Relaxed structures from a DFT study of MeOH adsorbed on 4H-SiC(0001), with one OH on each top Si atom

They can include metastable forms and reference structures, such as a clean host or a free molecule. Learned potentials proposed many of the starting structures, and made any amorphous part.

A slab (C49H28O13Si48), relaxed in r2SCAN+rVV10 with the first 36 atoms held:
138
Lattice="10.6518 0 0 -5.3259 9.2248 0 0 0 28" pbc="T T F"
H 0 0 5
H 5.326 0 5
H 2.663 1.538 5
H 7.989 1.538 5
H 0 3.075 5
H 5.326 3.075 5
H -2.663 4.613 5
H 2.663 4.613 5
H 0 6.15 5
H 5.326 6.15 5
H -2.663 7.688 5
H 2.663 7.688 5
C 0 0 6.098
C 5.326 0 6.098
C 2.663 1.537 6.098
C 7.989 1.537 6.098
C 0 3.075 6.098
C 5.326 3.075 6.098
C -2.663 4.612 6.098
C 2.663 4.612 6.098
C 0 6.15 6.098
C 5.326 6.15 6.098
C -2.663 7.687 6.098
C 2.663 7.687 6.098
Si 3.551 0 6.729
Si 8.877 0 6.729
Si 0.888 1.537 6.729
Si 6.213 1.537 6.729
Si -1.775 3.075 6.729
Si 3.551 3.075 6.729
Si 0.888 4.612 6.729
Si 6.213 4.612 6.729
Si -1.775 6.15 6.729
Si 3.551 6.15 6.729
Si -4.438 7.687 6.729
Si 0.888 7.687 6.729
C 3.551 0.001 8.615
C 8.876 0.001 8.618
C 0.887 1.537 8.618
C 6.215 1.536 8.617
C -1.775 3.076 8.618
C 3.551 3.076 8.615
C 0.887 4.611 8.618
C 6.215 4.612 8.617
C -1.775 6.151 8.617
C 3.551 6.151 8.615
C -4.439 7.688 8.617
C 0.887 7.684 8.617
Si -0.001 0 9.249
Si 2.663 1.538 9.243
Si 7.99 1.539 9.248
Si -0.001 3.073 9.25
Si 5.326 3.073 9.243
Si -2.662 4.614 9.247
Si 2.663 4.615 9.244
Si -0.001 6.146 9.249
Si 5.326 6.149 9.244
Si -2.663 7.69 9.245
Si 2.663 7.688 9.246
Si 0 9.222 9.244
C 2.664 1.54 11.123
C 7.991 1.542 11.133
C -0.001 3.071 11.136
C 5.326 3.071 11.124
C -2.661 4.617 11.132
C 2.664 4.618 11.125
C -0.002 6.143 11.135
C 5.326 6.147 11.127
C -2.663 7.693 11.127
C 2.663 7.69 11.129
C 0.001 9.219 11.125
C 5.324 9.224 11.134
Si 1.775 0.007 11.763
Si 7.101 0.004 11.761
Si -0.887 1.535 11.78
Si 4.439 1.53 11.756
Si 1.779 3.08 11.759
Si 7.1 3.08 11.761
Si -0.888 4.604 11.778
Si 4.439 4.607 11.757
Si -3.55 6.158 11.76
Si 1.775 6.155 11.766
Si -0.888 7.681 11.763
Si 4.438 7.682 11.764
C 7.107 0.013 13.648
C 4.446 1.52 13.644
C 1.789 3.09 13.638
C 4.446 4.598 13.647
C -3.546 6.17 13.65
C 1.78 0.019 13.655
C -0.881 1.529 13.684
C 7.103 3.091 13.65
C -0.886 4.594 13.684
C 1.778 6.164 13.66
C -0.883 7.672 13.654
C 4.443 7.673 13.656
Si 2.68 1.559 14.255
Si 7.993 1.555 14.27
Si 0.033 3.061 14.298
Si 5.334 3.056 14.256
Si -2.665 4.63 14.258
Si 2.679 4.627 14.258
Si 0.011 6.136 14.274
Si 5.336 6.133 14.254
Si -2.651 7.711 14.259
Si 2.675 7.706 14.264
Si -5.313 9.208 14.274
Si 0.013 9.208 14.256
O 2.782 1.639 15.904
O 8.003 1.618 15.915
O 0.304 3.02 15.907
O 5.412 2.973 15.908
O -2.666 4.733 15.92
O 2.819 4.71 15.904
O 5.443 6.047 15.907
O 0.128 6.097 15.923
O -2.55 7.781 15.911
O 2.784 7.788 15.913
O -5.197 9.106 15.92
O 0.11 9.146 15.908
H 7.178 5.179 16.238
H 7.137 1.882 16.268
H 1.984 2.052 16.282
H 4.596 2.612 16.292
H 2.002 4.994 16.341
H 4.645 5.667 16.309
H 1.977 8.133 16.325
H -3.346 8.165 16.315
H -0.698 8.8 16.317
H 4.65 8.75 16.328
H -0.688 5.862 16.386
H -0.358 3.129 16.642
H -2.048 3.72 17.338
O -1.292 3.509 17.913
H 8.88 1.5 18.208
C 9.04 2.42 18.775
H -0.767 2.288 19.449
H 8.15 2.642 19.37

A slab (C49H28O13Si48), relaxed in r2SCAN+rVV10 with the first 36 atoms held:
138
Lattice="10.6518 0 0 -5.3259 9.2248 0 0 0 28" pbc="T T F"
H 0 0 5
H 5.326 0 5
H 2.663 1.538 5
H 7.989 1.538 5
H 0 3.075 5
H 5.326 3.075 5
H -2.663 4.613 5
H 2.663 4.613 5
H 0 6.15 5
H 5.326 6.15 5
H -2.663 7.688 5
H 2.663 7.688 5
C 0 0 6.098
C 5.326 0 6.098
C 2.663 1.537 6.098
C 7.989 1.537 6.098
C 0 3.075 6.098
C 5.326 3.075 6.098
C -2.663 4.612 6.098
C 2.663 4.612 6.098
C 0 6.15 6.098
C 5.326 6.15 6.098
C -2.663 7.687 6.098
C 2.663 7.687 6.098
Si 3.551 0 6.729
Si 8.877 0 6.729
Si 0.888 1.537 6.729
Si 6.213 1.537 6.729
Si -1.775 3.075 6.729
Si 3.551 3.075 6.729
Si 0.888 4.612 6.729
Si 6.213 4.612 6.729
Si -1.775 6.15 6.729
Si 3.551 6.15 6.729
Si -4.438 7.687 6.729
Si 0.888 7.687 6.729
C 3.551 0.001 8.617
C 8.878 0.001 8.615
C 0.887 1.538 8.618
C 6.214 1.535 8.616
C -1.775 3.076 8.618
C 3.551 3.075 8.615
C 0.887 4.611 8.617
C 6.215 4.611 8.617
C -1.775 6.151 8.618
C 3.551 6.151 8.616
C -4.437 7.687 8.617
C 0.887 7.685 8.617
Si 0.001 -0.001 9.245
Si 2.663 1.54 9.246
Si 7.99 1.538 9.245
Si 5.326 3.072 9.243
Si -2.661 4.614 9.249
Si 2.663 4.613 9.244
Si -0.001 6.147 9.249
Si 5.327 6.148 9.244
Si -2.662 7.689 9.247
Si 2.663 7.689 9.244
Si 0 9.222 9.246
Si -0.001 3.076 9.25
C 2.662 1.542 11.129
C 7.99 1.54 11.127
C -0.002 3.075 11.138
C 5.326 3.069 11.124
C -2.661 4.617 11.135
C 2.664 4.614 11.124
C 0 6.144 11.134
C 5.327 6.146 11.126
C -2.661 7.692 11.131
C 2.664 7.693 11.124
C -5.324 9.222 11.128
C 0 9.219 11.129
Si 1.776 0.006 11.765
Si 7.101 0.005 11.763
Si 4.438 1.53 11.761
Si 9.765 1.531 11.765
Si 1.775 3.082 11.766
Si 7.101 3.078 11.759
Si -0.889 4.611 11.784
Si 4.439 4.605 11.756
Si -3.551 6.157 11.763
Si 1.779 6.155 11.758
Si -0.885 7.68 11.77
Si 4.439 7.682 11.758
C 7.105 3.085 13.645
C 4.446 4.593 13.645
C 1.789 6.165 13.637
C 4.445 7.673 13.648
C 1.782 0.016 13.658
C 7.105 0.015 13.656
C 4.441 1.521 13.65
C 9.771 1.521 13.656
C 1.779 3.094 13.659
C -0.887 4.606 13.699
C -3.547 6.167 13.654
C -0.879 7.67 13.663
Si 2.675 1.558 14.264
Si 8.001 1.554 14.26
Si 0.011 3.055 14.276
Si 5.336 3.053 14.256
Si -2.67 4.625 14.269
Si 2.679 4.635 14.257
Si 0.033 6.145 14.294
Si 5.333 6.132 14.251
Si -2.648 7.705 14.265
Si 2.678 7.704 14.256
Si -5.313 9.204 14.264
Si 0.011 9.209 14.268
O 2.783 1.636 15.913
O 8.108 1.64 15.91
O 0.096 2.952 15.926
O 5.426 2.981 15.906
O 2.775 4.727 15.906
O 7.903 4.662 15.928
O 5.425 6.043 15.905
O 0.303 6.137 15.905
O -2.528 7.765 15.91
O 2.809 7.786 15.903
O -5.223 9.123 15.913
O 0.105 9.157 15.917
H 7.038 5.021 16.212
H 1.986 2.004 16.325
H 7.31 2.009 16.319
H -0.677 2.499 16.301
H 4.63 2.593 16.305
H 1.995 5.183 16.271
H 4.614 5.681 16.3
H 1.99 8.081 16.329
H 4.627 8.745 16.308
H -0.699 8.806 16.332
H -3.328 8.084 16.354
H -0.369 6.067 16.639
H -1.843 5.191 17.337
O -1.255 5.692 17.935
H 0.145 4.156 18.159
C -0.534 4.773 18.754
H -1.217 4.125 19.31
H 0.044 5.361 19.466

A slab (C49H28O13Si48), relaxed in r2SCAN+rVV10 with the first 36 atoms held:
138
Lattice="10.6518 0 0 -5.3259 9.2248 0 0 0 28" pbc="T T F"
H 0 0 5
H 5.326 0 5
H 2.663 1.538 5
H 7.989 1.538 5
H 0 3.075 5
H 5.326 3.075 5
H -2.663 4.613 5
H 2.663 4.613 5
H 0 6.15 5
H 5.326 6.15 5
H -2.663 7.688 5
H 2.663 7.688 5
C 0 0 6.098
C 5.326 0 6.098
C 2.663 1.537 6.098
C 7.989 1.537 6.098
C 0 3.075 6.098
C 5.326 3.075 6.098
C -2.663 4.612 6.098
C 2.663 4.612 6.098
C 0 6.15 6.098
C 5.326 6.15 6.098
C -2.663 7.687 6.098
C 2.663 7.687 6.098
Si 3.551 0 6.729
Si 8.877 0 6.729
Si 0.888 1.537 6.729
Si 6.213 1.537 6.729
Si -1.775 3.075 6.729
Si 3.551 3.075 6.729
Si 0.888 4.612 6.729
Si 6.213 4.612 6.729
Si -1.775 6.15 6.729
Si 3.551 6.15 6.729
Si -4.438 7.687 6.729
Si 0.888 7.687 6.729
C 3.551 0.001 8.618
C 8.877 0.001 8.616
C 0.889 1.537 8.617
C 6.213 1.535 8.618
C -1.775 3.076 8.615
C 3.551 3.076 8.617
C 0.887 4.613 8.618
C 6.214 4.61 8.616
C -1.775 6.151 8.618
C 3.551 6.151 8.615
C -4.437 7.686 8.617
C 0.887 7.686 8.618
Si 2.664 1.54 9.247
Si 7.989 1.54 9.244
Si 0 3.074 9.245
Si 5.326 3.072 9.247
Si -2.662 4.613 9.245
Si 2.662 4.615 9.245
Si 5.326 6.147 9.243
Si -2.661 7.689 9.248
Si 2.663 7.688 9.244
Si -5.325 9.223 9.244
Si -0.001 9.222 9.25
Si -0.001 6.151 9.25
C 2.665 1.542 11.131
C 7.99 1.543 11.125
C 0.001 3.072 11.128
C 5.325 3.069 11.131
C -2.662 4.615 11.127
C 2.662 4.618 11.128
C 5.326 6.144 11.123
C -0.003 6.15 11.138
C -2.661 7.692 11.134
C 2.664 7.691 11.124
C -0.001 9.219 11.135
C 5.327 9.221 11.125
Si 1.775 0.008 11.762
Si 7.104 0.006 11.759
Si 4.441 1.529 11.773
Si 9.764 1.532 11.758
Si 1.776 3.082 11.763
Si 7.101 3.081 11.763
Si -0.887 4.607 11.765
Si 4.437 4.606 11.761
Si -3.552 6.153 11.758
Si 1.775 6.158 11.765
Si -0.889 7.686 11.784
Si 4.439 7.68 11.756
C 7.113 0.017 13.639
C 9.771 1.523 13.648
C 4.441 4.595 13.65
C -3.549 6.159 13.643
C 4.447 7.669 13.644
C 1.778 0.019 13.652
C 4.447 1.518 13.669
C 1.782 3.093 13.655
C 7.105 3.091 13.656
C -0.882 4.596 13.657
C 1.779 6.17 13.656
C -0.888 7.678 13.698
Si 2.676 1.557 14.265
Si 8.003 1.554 14.257
Si 0.013 3.055 14.261
Si 5.337 3.059 14.268
Si -2.652 4.631 14.262
Si 2.674 4.635 14.262
Si 0.012 6.129 14.276
Si 5.335 6.128 14.256
Si -2.674 7.7 14.263
Si 2.68 7.711 14.256
Si 0.031 9.213 14.302
Si 5.333 9.207 14.251
O 2.755 1.64 15.916
O 8.135 1.636 15.904
O 0.11 2.974 15.911
O 5.43 3.008 15.918
O -2.547 4.72 15.91
O 2.777 4.714 15.912
O 0.122 6.044 15.923
O 5.423 6.054 15.905
O -2.756 7.744 15.919
O 2.792 7.797 15.904
O -5.227 9.118 15.906
O 0.287 9.209 15.914
H -3.599 8.144 16.21
H 7.315 1.922 16.333
H 1.955 2.036 16.3
H -0.69 2.597 16.312
H 4.628 2.647 16.326
H 1.991 5.114 16.318
H 7.301 5.076 16.32
H -0.637 5.609 16.34
H 4.625 5.669 16.302
H 2.009 8.226 16.29
H 4.617 8.744 16.297
H -0.293 8.855 16.644
H -1.716 7.836 17.307
O -1.034 8.186 17.914
H 3.093 0.644 18.214
C -1.664 9.126 18.781
H 4.448 0.406 19.341
H -2.328 8.62 19.488
